Relaxed surfaces of Sc3Ti3C4 (P-3m1)

Miller indices refer to the conventional cell with roughly a = 6.3 Å, c = 15.7 Å. A slab's termination, or an adsorbate's site, needn't be the most stable one. Unless it was free, the lattice is the bulk crystal's, which may come from another functional.

A (0001) slab (16 C, 12 Sc and 12 Ti atoms, net moment 1.8 μB), relaxed in r2SCAN with the first 12 atoms held:
40
Lattice="6.3635 0 0 -3.1817 5.5109 0 0 0 29.2919" pbc="T T F"
C 1.642 0.948 12.674
C 4.721 0.948 12.674
C 3.182 3.615 12.674
Ti 3.182 1.837 13.709
Sc 0 1.777 13.987
Sc -1.642 4.622 13.987
Sc 1.642 4.622 13.987
C 0 0 15.344
Sc 1.539 0.889 16.7
Sc 4.824 0.889 16.7
Sc 3.182 3.734 16.7
Ti 0 3.674 16.979
C 0 0 7.704
Sc 1.503 0.867 8.885
Sc 4.861 0.867 8.885
Sc 3.182 3.776 8.885
Ti 0 3.674 9.237
C 3.182 1.837 10.099
C 0 1.928 10.203
C -1.512 4.547 10.203
C 1.512 4.547 10.203
Ti 3.182 0.106 11.359
Ti 1.682 2.703 11.359
Ti 4.681 2.703 11.359
Ti 0 0 11.455
C 0 1.895 18.01
C -1.541 4.564 18.01
C 1.541 4.564 18.01
Ti 0 0 19.265
Ti -1.503 2.806 19.313
Ti 1.503 2.806 19.313
Ti 0 5.41 19.313
C 1.633 0.943 20.515
C 4.731 0.943 20.515
C 3.182 3.625 20.515
C 0 3.674 20.545
Ti 3.182 1.837 21.477
Sc 0 1.825 21.784
Sc -1.601 4.598 21.784
Sc 1.601 4.598 21.784

A (0001) slab (32 C, 24 Sc and 24 Ti atoms, net moment 5.6 μB), relaxed in r2SCAN:
80
Lattice="6.3635 0 0 0 11.0219 0 0 0 30.6875" pbc="T T F"
C 0 0.01 7.727
Sc 0 9.259 8.825
Sc 1.505 0.911 8.862
Sc 4.859 0.911 8.862
Sc 3.182 3.714 8.929
Sc 1.607 6.394 8.912
Sc 4.757 6.394 8.912
Ti 0 3.672 9.216
Ti 3.182 9.164 9.21
C 3.182 1.857 10.134
C 0 7.328 10.126
C 0 1.926 10.224
C 1.552 4.57 10.19
C 4.812 4.57 10.19
C 3.182 7.393 10.175
C 1.674 10.059 10.191
C 4.69 10.059 10.191
Ti 3.182 0.104 11.338
Ti 0 0.002 11.433
Ti 1.676 2.711 11.374
Ti 4.687 2.711 11.374
Ti 3.182 5.518 11.441
Ti 0 5.609 11.378
Ti 1.496 8.213 11.355
Ti 4.867 8.213 11.355
C 1.637 0.946 12.674
C 4.726 0.946 12.674
C 3.182 3.612 12.685
C 1.539 6.461 12.679
C 4.824 6.461 12.679
C 0 9.13 12.667
Ti 3.182 1.833 13.707
Ti 0 7.348 13.709
Sc 0 1.781 13.993
Sc 1.642 4.625 13.992
Sc 4.721 4.625 13.992
Sc 3.182 7.289 13.985
Sc 1.542 10.131 13.985
Sc 4.822 10.131 13.985
C 0 11.02 15.337
C 3.182 5.513 15.351
Sc 1.539 0.886 16.696
Sc 4.824 0.886 16.696
Sc 3.182 3.73 16.694
Sc 1.64 6.402 16.703
Sc 4.723 6.402 16.703
Sc 0 9.244 16.703
Ti 0 3.678 16.98
Ti 3.182 9.185 16.978
C 0 1.898 18.002
C 1.544 4.565 18.014
C 4.819 4.565 18.014
C 3.182 7.403 18.021
C 1.642 10.072 18.008
C 4.721 10.072 18.008
Ti 0 11.015 19.246
Ti 1.506 2.8 19.314
Ti 4.858 2.8 19.314
Ti 0 5.407 19.35
Ti 3.182 5.509 19.254
Ti 1.686 8.319 19.333
Ti 4.678 8.319 19.333
Ti 3.182 10.924 19.31
C 1.63 0.941 20.498
C 4.733 0.941 20.498
C 3.182 3.585 20.463
C 1.508 6.474 20.496
C 4.855 6.474 20.496
C 0 9.14 20.513
C 0 3.654 20.554
C 3.182 9.205 20.562
Ti 3.182 1.839 21.472
Ti 0 7.369 21.478
Sc 0 1.797 21.759
Sc 1.677 4.6 21.825
Sc 4.686 4.6 21.825
Sc 1.575 10.139 21.776
Sc 4.788 10.139 21.776
Sc 3.182 7.274 21.863
C 3.182 5.501 22.96

A (10-12) slab (48 C, 36 Sc and 36 Ti atoms, net moment 3.3 μB), relaxed in r2SCAN with the first 40 atoms held:
120
Lattice="6.3635 0 0 0 19.2543 0 0 0 26.505" pbc="T T F"
C 0 0.163 12.035
C 0 3.437 12.008
Ti 1.501 5.045 12.019
Ti 4.862 5.045 12.019
C 0 6.514 11.988
C 3.182 6.451 12.028
Sc 1.633 8.134 11.969
Sc 4.73 8.134 11.969
C 3.182 9.79 12.035
C 3.182 13.129 12.041
Ti 1.501 14.536 12.05
Ti 4.862 14.536 12.05
Sc 1.539 17.796 11.987
Sc 4.824 17.796 11.987
Sc 1.539 1.784 12.082
Sc 4.824 1.784 12.082
Sc 1.633 11.446 12.1
Sc 4.73 11.446 12.1
C 0 13.067 12.082
C 0 16.143 12.061
Ti 3.182 6.261 14.051
Ti 0 15.974 14.111
C 1.651 4.934 14.203
C 4.713 4.934 14.203
Ti 0 13.047 14.182
C 1.54 14.617 14.248
C 4.824 14.617 14.248
Sc 0 0.258 14.268
C 1.642 1.809 14.34
C 4.721 1.809 14.34
Ti 0 3.372 14.275
Sc 0 6.515 14.288
Sc 3.182 9.911 14.299
Ti 3.182 13.053 14.313
Sc 3.182 16.168 14.319
Ti 3.182 3.379 14.406
C 1.531 11.492 14.385
C 4.833 11.492 14.385
Ti 3.182 0.452 14.477
Ti 0 10.165 14.536
Sc 1.692 1.728 7.423
Sc 4.671 1.728 7.423
Sc 1.522 11.269 7.432
Sc 4.842 11.269 7.432
C 3.182 3.304 7.49
C 3.182 9.655 7.499
C 0 12.895 7.5
C 3.182 0.083 7.638
Sc 1.685 5.009 7.554
Sc 4.679 5.009 7.554
C 3.182 6.659 7.575
C 0 9.592 7.601
Sc 1.512 14.646 7.573
Sc 4.852 14.646 7.573
C 0 16.335 7.605
C 3.182 16.262 7.61
Ti 1.729 8.204 7.661
Ti 4.635 8.204 7.661
Ti 1.656 17.644 7.7
Ti 4.708 17.644 7.7
Ti 0 9.483 9.588
Ti 3.182 19.146 9.639
Sc 3.182 3.415 9.723
C 1.537 8.124 9.704
C 4.827 8.124 9.704
Ti 3.182 16.151 9.716
C 1.64 17.774 9.743
C 4.723 17.774 9.743
Sc 0 0.101 9.798
C 1.546 4.98 9.799
C 4.817 4.98 9.799
Ti 3.182 6.51 9.795
Sc 3.182 9.755 9.81
Sc 0 13.038 9.756
Ti 0 16.172 9.839
Ti 0 3.615 9.934
Ti 0 6.542 9.898
C 1.646 14.635 9.853
C 4.717 14.635 9.853
Ti 3.182 13.279 10.004
C 3.182 0.286 16.52
Ti 1.67 1.907 16.499
Ti 4.693 1.907 16.499
C 3.182 3.376 16.543
Sc 1.549 4.975 16.509
Sc 4.814 4.975 16.509
Ti 1.69 11.408 16.534
Ti 4.674 11.408 16.534
Sc 1.64 14.621 16.534
Sc 4.724 14.621 16.534
C 0 3.301 16.559
C 0 6.633 16.626
Sc 1.565 8.279 16.575
Sc 4.798 8.279 16.575
C 3.182 9.918 16.57
C 0 9.984 16.564
C 3.182 12.981 16.595
C 3.182 16.247 16.602
Sc 1.639 17.853 16.558
Sc 4.725 17.853 16.558
Ti 3.182 0.269 18.567
Ti 0 3.064 18.569
Ti 3.182 9.909 18.63
Ti 0 9.951 18.612
Ti 3.182 12.768 18.616
Ti 0 0.24 18.71
C 1.541 1.739 18.694
C 4.823 1.739 18.694
C 1.613 11.452 18.736
C 4.75 11.452 18.736
Sc 3.182 3.259 18.782
Sc 0 6.839 18.813
Sc 3.182 16.434 18.83
C 1.509 17.944 18.814
C 4.855 17.944 18.814
C 1.667 8.35 18.861
C 4.697 8.35 18.861
Ti 0 16.663 18.886
Ti 3.182 7.102 18.99
Sc 0 12.911 18.974

A (10-13) slab (48 C, 36 Sc and 36 Ti atoms, net moment 4.9 μB), relaxed in r2SCAN with the first 44 atoms held:
120
Lattice="6.3635 0 0 3.1817 22.86 0 0 0 25.9768" pbc="T T F"
Sc 6.363 11.232 10.915
Sc 4.824 22.746 10.889
Sc 7.903 22.746 10.889
C 3.182 1.466 11.256
Sc 1.642 3.045 11.623
Sc 4.721 3.045 11.623
Sc 3.182 14.56 11.597
C 3.182 4.681 11.877
Ti 6.363 14.761 11.879
C 4.833 16.093 11.994
C 7.894 16.093 11.994
Ti 6.363 17.657 12.102
Ti 1.68 6.254 12.206
Ti 4.683 6.254 12.206
Ti 3.182 17.637 12.231
C 6.363 7.631 12.493
C 3.182 7.701 12.465
C 4.824 19.182 12.477
C 7.903 19.182 12.477
Ti 6.363 20.54 12.611
Sc 1.548 9.293 12.767
Sc 4.815 9.293 12.767
Sc 3.182 20.689 12.853
C 6.363 10.903 13.159
Sc 3.182 1.117 13.464
Sc 4.815 12.513 13.551
Sc 7.912 12.513 13.551
Ti 6.363 1.267 13.707
C 1.54 2.624 13.841
C 4.824 2.624 13.841
C 6.363 14.175 13.825
C 3.182 14.105 13.853
Ti 3.182 4.169 14.087
Ti 4.683 15.552 14.112
Ti 8.044 15.552 14.112
Ti 6.363 4.149 14.216
C 1.531 5.714 14.324
C 4.833 5.714 14.324
Ti 6.363 7.045 14.438
C 3.182 17.125 14.441
Sc 3.182 7.247 14.721
Sc 4.721 18.761 14.695
Sc 8.006 18.761 14.695
C 3.182 20.34 15.062
C 6.363 5.675 7.535
Sc 1.47 7.084 7.748
Sc 4.893 7.084 7.748
Sc 6.363 18.682 7.848
Ti 3.182 18.808 8.099
C 6.363 8.744 8.165
C 4.722 20.124 8.216
C 8.005 20.124 8.216
Ti 1.444 10.199 8.53
Ti 4.92 10.199 8.53
Ti 3.182 21.6 8.48
Ti 6.363 21.541 8.626
C 1.514 0.278 8.687
C 4.849 0.278 8.687
C 3.182 11.554 8.739
C 6.363 11.649 8.667
Ti 6.363 1.556 8.858
Sc 4.701 13.239 8.921
Sc 8.026 13.239 8.921
Sc 3.182 1.765 8.996
C 3.182 14.771 9.361
Sc 6.363 5.053 9.504
Sc 4.706 16.471 9.733
Sc 8.021 16.471 9.733
Ti 3.182 5.268 9.922
C 1.647 6.604 10.026
C 4.717 6.604 10.026
C 6.363 18.049 9.99
C 3.182 18.132 9.999
Ti 6.363 8.103 10.296
Ti 4.855 19.505 10.343
Ti 7.872 19.505 10.343
Ti 3.182 8.112 10.429
C 1.65 9.7 10.525
C 4.714 9.7 10.525
C 6.363 21.093 10.629
Ti 3.182 11.061 10.67
Sc 6.363 10.509 15.35
Sc 4.726 21.904 15.369
Sc 8.001 21.904 15.369
Ti 3.182 10.726 15.618
C 6.363 0.702 15.67
C 4.719 12.076 15.771
C 8.008 12.076 15.771
Ti 3.182 13.663 15.89
Ti 1.508 2.295 15.969
Ti 4.855 2.295 15.969
Ti 6.363 13.681 15.986
C 3.182 3.667 16.317
C 6.363 3.748 16.33
C 4.743 15.193 16.312
C 7.984 15.193 16.312
Ti 3.182 16.533 16.407
Sc 1.658 5.328 16.586
Sc 4.706 5.328 16.586
Sc 6.363 16.696 16.663
C 3.182 7.025 16.955
Sc 3.182 20.035 17.308
Sc 1.662 8.557 17.384
Sc 4.702 8.557 17.384
Ti 6.363 20.247 17.406
C 6.363 10.15 17.626
C 3.182 10.243 17.561
C 4.85 21.518 17.592
C 7.877 21.518 17.592
Ti 6.363 0.247 17.664
Ti 3.182 0.193 17.801
Ti 4.907 11.586 17.755
Ti 7.82 11.586 17.755
C 1.642 1.663 18.089
C 4.722 1.663 18.089
Ti 3.182 2.978 18.213
C 6.363 13.112 18.191
Sc 4.826 14.613 18.434
Sc 7.901 14.613 18.434
Sc 6.363 3.103 18.465

A (10-11) slab (32 C, 24 Sc and 24 Ti atoms, net moment 4.5 μB), relaxed in r2SCAN with the first 31 atoms held:
80
Lattice="6.3635 0 0 3.1817 16.7217 0 0 0 25.4041" pbc="T T F"
Ti 3.182 0.084 10.945
Ti 4.862 8.516 11.025
Ti 7.865 8.516 11.025
Ti 6.363 0.125 11.069
C 6.363 6.965 11.449
C 4.833 15.363 11.561
C 7.894 15.363 11.561
Sc 3.182 13.818 11.905
Sc 1.539 5.394 11.967
Sc 4.824 5.394 11.967
Ti 6.363 14.126 12.065
C 6.363 3.82 12.359
Ti 3.182 10.236 12.653
Sc 1.539 2.247 12.751
Sc 4.824 2.247 12.751
Sc 6.363 10.545 12.813
C 4.713 8.999 13.157
C 8.014 8.999 13.157
C 6.363 0.675 13.27
Ti 6.363 7.516 13.649
Ti 4.683 15.846 13.693
Ti 8.044 15.846 13.693
Ti 3.182 7.557 13.773
C 1.642 6.028 14.134
C 4.721 6.028 14.134
C 3.182 14.44 14.12
C 6.363 14.489 14.064
Sc 6.363 4.515 14.484
Ti 3.182 4.759 14.632
Sc 4.815 12.885 14.577
Sc 7.912 12.885 14.577
Ti 6.363 11.865 7.512
Sc 3.182 12.163 7.603
C 4.84 10.736 7.957
C 7.887 10.736 7.957
C 3.182 2.279 8.217
Ti 1.72 0.921 8.615
Ti 4.643 0.921 8.615
Ti 6.363 9.316 8.64
Ti 3.182 9.294 8.664
C 6.363 16.281 8.949
C 3.182 16.412 8.853
C 1.57 7.822 8.965
C 4.793 7.822 8.965
Sc 3.182 6.338 9.137
Sc 4.721 14.755 9.317
Sc 8.006 14.755 9.317
Ti 6.363 6.596 9.458
C 3.182 13.105 9.567
Ti 3.182 2.94 10.021
Sc 4.75 11.504 10.145
Sc 7.976 11.504 10.145
Sc 6.363 3.162 10.222
C 1.631 1.643 10.565
C 4.732 1.643 10.565
C 3.182 9.875 10.64
C 6.363 9.937 10.617
C 6.363 11.271 15.165
Ti 6.363 1.096 15.308
Sc 3.182 1.357 15.423
Sc 4.821 9.596 15.404
Sc 7.906 9.596 15.404
C 3.182 8.025 15.81
C 6.363 7.972 15.839
C 4.747 16.531 15.793
C 7.98 16.531 15.793
Ti 1.648 6.69 16.092
Ti 4.715 6.69 16.092
Ti 3.182 15.036 16.086
Ti 6.363 15.084 16.082
C 3.182 5.079 16.624
C 4.706 13.628 16.788
C 8.021 13.628 16.788
Sc 6.363 12.197 17.134
Sc 1.685 3.575 17.222
Sc 4.679 3.575 17.222
Ti 3.182 12.504 17.239
C 3.182 1.998 17.609
Sc 1.656 0.434 17.89
Sc 4.708 0.434 17.89
